Relaxed structures: Fm-3m NaCl(110) on Immm Na2PtO2(001)

2 cells of NaCl(110) on 3 of Na2PtO2(001), with [001] along [110]; the film is strained by +0.1% and −2.2% in the plane and +1.0% along its normal. The learned potential PET-MAD placed the film on the substrate, for up to three pairs of terminations. DFT then relaxed up to 6 Å on each side of the interface, with the rest of the substrate held and the rest of the film rigid, and the same atoms of each slab alone.

The interface (20 Cl, 44 Na, 24 O and 12 Pt atoms), relaxed in r2SCAN+rVV10:
100
Lattice="3.1359 4.5388 0 -6.2719 4.5388 0 0 0 50.4" pbc="T T F"
Na -0.001 0.01 6.651
Na -3.137 4.548 6.651
Na -0.001 4.549 6.651
O -3.131 2.278 6.821
O 0.005 2.278 6.821
O -3.131 6.817 6.821
Pt -1.564 2.269 8.121
Pt -4.7 6.808 8.121
Pt -1.564 6.808 8.121
O -3.131 2.271 9.454
O 0.005 2.271 9.454
O -3.131 6.81 9.454
Na -3.139 4.54 9.839
Na -0.003 4.54 9.839
Na 3.133 4.54 9.839
Na -1.562 2.269 11.187
Na -4.698 6.808 11.187
Na -1.562 6.808 11.187
O -4.704 4.539 11.541
O -1.568 4.539 11.541
O 1.568 4.539 11.541
Pt 0 0 12.866
Pt -3.136 4.539 12.866
Pt 0 4.539 12.866
O -4.704 4.539 14.191
O -1.568 4.539 14.191
O 1.568 4.539 14.191
Na -1.568 2.269 14.512
Na 1.568 2.269 14.512
Na -1.568 6.808 14.512
Na 0 0 15.896
Na -3.136 4.539 15.896
Na 0 4.539 15.896
O -3.136 2.269 16.217
O 0 2.269 16.217
O -3.136 6.808 16.217
Pt -1.568 2.269 17.541
Pt 1.568 2.269 17.541
Pt -1.568 6.808 17.541
O -3.136 2.271 18.855
O 0.003 2.274 18.858
O -3.139 6.807 18.858
Na 0 0.002 19.21
Na -3.152 4.541 19.212
Na 0.016 4.541 19.212
Na -1.568 2.281 20.545
Na -1.567 6.802 20.545
Na 1.568 2.272 20.606
O -4.734 4.511 20.936
O -1.568 4.541 20.912
O 1.599 4.571 20.936
Pt -3.14 4.525 22.245
Pt 0.004 4.571 22.245
Pt 0 0.009 22.286
O -1.568 4.554 23.506
Na -1.475 2.368 23.624
O -4.695 4.491 23.597
O 1.56 4.617 23.596
Na -1.663 6.738 23.622
Na 1.568 2.284 23.927
Na -4.548 4.078 25.893
Na 1.421 5.03 25.893
Cl -0.17 2.863 25.972
Cl -2.963 6.249 25.972
Cl -3.133 2.287 27.734
Na -1.565 4.557 27.778
Cl 0.004 0.017 27.988
Na 1.571 2.287 28.02
Na -1.581 1.212 29.861
Cl -0.012 3.475 29.864
Cl -3.116 5.64 29.864
Na -1.547 7.903 29.862
Cl 0.004 0.019 31.859
Cl -3.132 2.289 31.859
Na 1.572 2.289 31.859
Na -1.564 4.558 31.859
Na -1.564 1.154 33.841
Na -4.7 3.423 33.841
Cl 0.004 3.423 33.841
Cl -3.132 5.693 33.841
Cl 0.004 0.019 35.824
Cl -3.132 2.289 35.824
Na 1.572 2.289 35.824
Na -1.564 4.558 35.824
Na -1.564 1.154 37.807
Na -4.7 3.423 37.807
Cl 0.004 3.423 37.807
Cl -3.132 5.693 37.807
Cl 0.005 0.019 39.807
Cl -3.131 2.288 39.807
Na 1.568 2.29 39.758
Na -1.568 4.559 39.758
Cl 0.003 3.426 41.745
Cl -3.133 5.696 41.745
Na -1.561 1.156 41.84
Na -4.697 3.425 41.84
Na 1.568 2.292 43.584
Na -1.568 4.561 43.584
Cl 0.004 0.019 43.785
Cl -3.132 2.289 43.785

The strained slab of Fm-3m NaCl(110) alone (20 Cl and 20 Na atoms), relaxed in r2SCAN+rVV10:
40
Lattice="3.1359 4.5388 0 -6.2719 4.5388 0 0 0 32" pbc="T T F"
Cl 0 3.417 7.048
Cl -3.123 5.701 7.048
Na -1.574 1.148 7.244
Na -4.693 3.44 7.243
Na 1.577 2.291 8.982
Na -1.561 4.559 8.988
Cl 0.004 0.023 9.086
Cl -3.133 2.293 9.087
Cl 0.008 3.427 11.028
Cl -3.128 5.696 11.029
Na -1.563 1.159 11.073
Na -4.699 3.429 11.076
Cl 0.008 0.024 13.026
Cl -3.127 2.294 13.026
Na 1.576 2.294 13.026
Na -1.56 4.563 13.026
Na -1.56 1.159 15.009
Na -4.695 3.428 15.009
Cl 0.008 3.428 15.009
Cl -3.127 5.698 15.009
Cl 0.008 0.024 16.992
Cl -3.127 2.294 16.992
Na 1.576 2.294 16.992
Na -1.56 4.563 16.992
Na -1.56 1.159 18.974
Na -4.695 3.428 18.974
Cl 0.008 3.428 18.974
Cl -3.127 5.698 18.974
Na 1.572 2.295 20.925
Na -1.564 4.564 20.925
Cl 0.009 0.024 20.974
Cl -3.127 2.294 20.974
Cl 0.007 3.431 22.913
Cl -3.129 5.701 22.913
Na -1.557 1.161 23.007
Na -4.693 3.43 23.007
Na 1.573 2.297 24.751
Na -1.563 4.567 24.751
Cl 0.009 0.024 24.952
Cl -3.127 2.294 24.952
